Relaxed crystal structures

Pt2CuBe (P4/mmm), relaxed in r2SCAN:
{"group": "P4/mmm", "cell": {"a": 2.779, "c": 6.418}, "sites": [["Pt", "2g", 0, 0, 0.2779], ["Cu", "1c", 0.5, 0.5, 0], ["Be", "1d", 0.5, 0.5, 0.5]]}

Pt2RhGe (I4/mcm), relaxed in r2SCAN:
{"group": "I4/mcm", "cell": {"a": 5.417, "c": 8.044}, "sites": [["Rh", "4a", 0, 0, 0.25], ["Ge", "4b", 0, 0.5, 0.25], ["Pt", "8h", 0.1969, 0.6969, 0]]}

Pt2AuZn (P4/mmm), relaxed in r2SCAN:
{"group": "P4/mmm", "cell": {"a": 2.852, "c": 7.508}, "sites": [["Pt", "2g", 0, 0, 0.2746], ["Au", "1c", 0.5, 0.5, 0], ["Zn", "1d", 0.5, 0.5, 0.5]]}

IrPt2Au (P4/mmm), relaxed in r2SCAN:
{"group": "P4/mmm", "cell": {"a": 2.785, "c": 8.033}, "sites": [["Pt", "2g", 0, 0, 0.2666], ["Au", "1c", 0.5, 0.5, 0], ["Ir", "1d", 0.5, 0.5, 0.5]]}
